Relaxed structures: BaInGeH

In BaInGeH, every Ge atom was replaced by Si or Sn. Each began in the structure of BaInGeH, and the atoms and the lattice relaxed within its symmetry.

BaInGeH (P3m1), relaxed in PBEsol (Quantum ESPRESSO):
{"group": "P3m1", "cell": {"a": 4.522, "c": 5.152}, "sites": [["Ba", "1a", 0, 0, 0.007], ["Ge", "1c", "2/3", "1/3", 0.5907], ["H", "1b", "1/3", "2/3", 0.0932], ["In", "1b", "1/3", "2/3", 0.4708]]}

BaInGeH (P3m1), relaxed in r2SCAN (VASP):
{"group": "P3m1", "cell": {"a": 4.547, "c": 5.341}, "sites": [["Ba", "1a", 0, 0, 0.0033], ["Ge", "1c", "2/3", "1/3", 0.5855], ["H", "1b", "1/3", "2/3", 0.1047], ["In", "1b", "1/3", "2/3", 0.4683]]}

BaInGeH (P3m1), relaxed in SCAN (GPAW):
{"group": "P3m1", "cell": {"a": 4.537, "c": 5.35}, "sites": [["Ba", "1a", 0, 0, 0.0031], ["Ge", "1c", "2/3", "1/3", 0.5854], ["H", "1b", "1/3", "2/3", 0.1062], ["In", "1b", "1/3", "2/3", 0.4671]]}

BaInGeH (P3m1), relaxed in vdW-DF-C09 (SIESTA):
{"group": "P3m1", "cell": {"a": 4.557, "c": 5.182}, "sites": [["Ba", "1a", 0, 0, 0.009], ["Ge", "1c", "2/3", "1/3", 0.5953], ["H", "1b", "1/3", "2/3", 0.0887], ["In", "1b", "1/3", "2/3", 0.4688]]}

BaInSiH (P3m1), relaxed in PBEsol (Quantum ESPRESSO):
{"group": "P3m1", "cell": {"a": 4.47, "c": 5.143}, "sites": [["Ba", "1a", 0, 0, 0.0095], ["H", "1b", "1/3", "2/3", 0.0967], ["In", "1b", "1/3", "2/3", 0.4783], ["Si", "1c", "2/3", "1/3", 0.5773]]}

BaInSiH (P3m1), relaxed in r2SCAN (VASP):
{"group": "P3m1", "cell": {"a": 4.497, "c": 5.342}, "sites": [["Ba", "1a", 0, 0, 0.0061], ["H", "1b", "1/3", "2/3", 0.1076], ["In", "1b", "1/3", "2/3", 0.4744], ["Si", "1c", "2/3", "1/3", 0.5737]]}

BaInSiH (P3m1), relaxed in SCAN (GPAW):
{"group": "P3m1", "cell": {"a": 4.49, "c": 5.354}, "sites": [["Ba", "1a", 0, 0, 0.006], ["H", "1b", "1/3", "2/3", 0.1097], ["In", "1b", "1/3", "2/3", 0.4738], ["Si", "1c", "2/3", "1/3", 0.5723]]}

BaInSiH (P3m1), relaxed in vdW-DF-C09 (SIESTA):
{"group": "P3m1", "cell": {"a": 4.506, "c": 5.178}, "sites": [["Ba", "1a", 0, 0, 0.0103], ["H", "1b", "1/3", "2/3", 0.0924], ["In", "1b", "1/3", "2/3", 0.4751], ["Si", "1c", "2/3", "1/3", 0.584]]}

BaInSnH (P3m1), relaxed in SCAN (GPAW):
{"group": "P3m1", "cell": {"a": 4.751, "c": 5.445}, "sites": [["Ba", "1a", 0, 0, 0.0191], ["H", "1b", "1/3", "2/3", 0.1014], ["In", "1b", "1/3", "2/3", 0.454], ["Sn", "1c", "2/3", "1/3", 0.5872]]}

BaInSnH (P3m1), relaxed in vdW-DF-C09 (SIESTA):
{"group": "P3m1", "cell": {"a": 4.767, "c": 5.252}, "sites": [["Ba", "1a", 0, 0, 0.0263], ["H", "1b", "1/3", "2/3", 0.0814], ["In", "1b", "1/3", "2/3", 0.455], ["Sn", "1c", "2/3", "1/3", 0.5991]]}

BaInSiH (P3m1), held on the lattice of BaInGeH, relaxed in HSE06 (VASP):
{"group": "P3m1", "cell": {"a": 4.544, "c": 5.34}, "sites": [["Ba", "1a", 0, 0, 0.0046], ["H", "1b", "1/3", "2/3", 0.1072], ["In", "1b", "1/3", "2/3", 0.4739], ["Si", "1c", "2/3", "1/3", 0.5761]]}

BaInSiH (P3m1), held on the lattice of BaInGeH, relaxed in PBEsol (Quantum ESPRESSO):
{"group": "P3m1", "cell": {"a": 4.522, "c": 5.152}, "sites": [["Ba", "1a", 0, 0, 0.0087], ["H", "1b", "1/3", "2/3", 0.0972], ["In", "1b", "1/3", "2/3", 0.4781], ["Si", "1c", "2/3", "1/3", 0.5778]]}

BaInSiH (P3m1), held on the lattice of BaInGeH, relaxed in r2SCAN (VASP):
{"group": "P3m1", "cell": {"a": 4.546, "c": 5.342}, "sites": [["Ba", "1a", 0, 0, 0.0055], ["H", "1b", "1/3", "2/3", 0.1078], ["In", "1b", "1/3", "2/3", 0.4743], ["Si", "1c", "2/3", "1/3", 0.5742]]}

BaInSiH (P3m1), held on the lattice of BaInGeH, relaxed in SCAN (GPAW):
{"group": "P3m1", "cell": {"a": 4.537, "c": 5.35}, "sites": [["Ba", "1a", 0, 0, 0.0055], ["H", "1b", "1/3", "2/3", 0.1098], ["In", "1b", "1/3", "2/3", 0.4736], ["Si", "1c", "2/3", "1/3", 0.5729]]}

BaInSiH (P3m1), held on the lattice of BaInGeH, relaxed in vdW-DF-C09 (SIESTA):
{"group": "P3m1", "cell": {"a": 4.557, "c": 5.182}, "sites": [["Ba", "1a", 0, 0, 0.0099], ["H", "1b", "1/3", "2/3", 0.0924], ["In", "1b", "1/3", "2/3", 0.4749], ["Si", "1c", "2/3", "1/3", 0.5845]]}
